Relaxed surfaces of MnCo (Pm-3m)

Miller indices refer to the conventional cell with roughly a = 2.9 Å. A slab's termination, or an adsorbate's site, needn't be the most stable one. Unless it was free, the lattice is the bulk crystal's, which may come from another functional.

A (110) slab (7 Co and 7 Mn atoms, net moment 31.9 μB), relaxed in r2SCAN:
14
Lattice="2.8411 0 0 0 4.0179 0 0 0 26.3336" pbc="T T F"
Co 1.421 2.009 7.068
Mn 0 0 7.191
Mn 0 2.009 9.131
Co 1.421 0 9.168
Mn 0 0 11.167
Co 1.421 2.009 11.17
Co 1.421 0 13.167
Mn 0 2.009 13.167
Mn 0 0 15.167
Co 1.421 2.009 15.163
Co 1.421 0 17.166
Mn 0 2.009 17.203
Mn 0 0 19.143
Co 1.421 2.009 19.265

A (100) slab (5 Co and 5 Mn atoms, net moment 22.3 μB), relaxed in r2SCAN with the first 4 atoms held:
10
Lattice="2.8411 0 0 0 2.8411 0 0 0 27.0648" pbc="T T F"
Co 1.421 1.421 11.402
Mn 0 0 12.822
Co 1.421 1.421 14.243
Mn 0 0 15.663
Mn 0 0 7.122
Co 1.421 1.421 8.553
Mn 0 0 9.98
Co 1.421 1.421 17.071
Mn 0 0 18.513
Co 1.421 1.421 19.937

A (210) slab (16 Co and 16 Mn atoms, net moment 76.8 μB), relaxed in r2SCAN:
32
Lattice="2.8411 0 0 0 12.7057 0 0 0 24.4445" pbc="T T F"
Mn 0 12.565 7.157
Co 1.421 1.859 7.658
Co 1.421 7.909 7.838
Mn 0 3.825 8.366
Mn 0 10.061 8.39
Co 1.421 5.832 8.953
Co 1.421 12.008 9.036
Mn 0 1.259 9.609
Mn 0 7.646 9.78
Co 1.421 3.174 10.255
Co 1.421 9.526 10.355
Mn 0 5.09 10.917
Mn 0 11.424 10.964
Co 1.421 0.623 11.561
Co 1.421 6.987 11.636
Mn 0 2.534 12.164
Mn 0 8.901 12.28
Co 1.421 4.448 12.809
Co 1.421 10.812 12.884
Mn 0 0.011 13.48
Mn 0 6.345 13.528
Co 1.421 1.91 14.089
Co 1.421 8.261 14.19
Mn 0 3.789 14.665
Mn 0 10.176 14.836
Co 1.421 12.133 15.409
Co 1.421 5.603 15.491
Mn 0 1.374 16.055
Mn 0 7.61 16.078
Co 1.421 3.527 16.607
Co 1.421 9.576 16.787
Mn 0 11.576 17.288

A (310) slab (12 Co and 12 Mn atoms, net moment 56.8 μB), relaxed in r2SCAN:
24
Lattice="2.8411 0 0 0 8.9843 0 0 0 24.1627" pbc="T T F"
Mn 0 3.566 7.123
Co 1.421 7.736 7.125
Mn 0 0.838 7.961
Co 1.421 5.493 7.955
Co 1.421 2.67 8.894
Mn 0 7.197 9
Co 1.421 0.005 9.832
Mn 0 4.484 9.816
Mn 0 1.798 10.72
Co 1.421 6.277 10.757
Co 1.421 3.579 11.633
Mn 0 8.098 11.636
Co 1.421 0.913 12.53
Mn 0 5.378 12.527
Mn 0 2.694 13.443
Co 1.421 7.2 13.406
Mn 0 0.008 14.346
Co 1.421 4.487 14.331
Mn 0 6.279 15.162
Co 1.421 1.822 15.269
Mn 0 3.654 16.201
Co 1.421 7.983 16.208
Mn 0 0.926 17.04
Co 1.421 5.741 17.038

A (100) slab (20 Co and 20 Mn atoms, net moment 90 μB), relaxed in r2SCAN:
40
Lattice="2.8411 0 0 0 11.3643 0 0 0 28.4854" pbc="T T F"
Co 1.421 7.332 7.08
Co 1.421 9.714 7.08
Mn 0 0.003 8.513
Mn 0 2.841 8.535
Mn 0 5.68 8.513
Mn 0 8.523 8.625
Co 1.421 1.424 9.973
Co 1.421 4.258 9.973
Co 1.421 7.087 9.994
Co 1.421 9.959 9.994
Mn 0 0.009 11.397
Mn 0 2.841 11.396
Mn 0 5.673 11.397
Mn 0 8.523 11.41
Co 1.421 1.424 12.82
Co 1.421 4.259 12.82
Co 1.421 7.096 12.822
Co 1.421 9.951 12.822
Mn 0 0 14.243
Mn 0 2.841 14.246
Mn 0 5.682 14.243
Mn 0 8.523 14.24
Co 1.421 1.414 15.663
Co 1.421 4.268 15.663
Co 1.421 7.106 15.665
Co 1.421 9.941 15.665
Mn 0 2.841 17.075
Mn 0 5.691 17.088
Mn 0 8.523 17.089
Mn 0 11.356 17.088
Co 1.421 1.405 18.491
Co 1.421 4.277 18.491
Co 1.421 7.106 18.512
Co 1.421 9.941 18.512
Mn 0 2.841 19.86
Mn 0 5.685 19.972
Mn 0 8.523 19.95
Mn 0 11.362 19.972
Co 1.421 1.65 21.405
Co 1.421 4.032 21.405
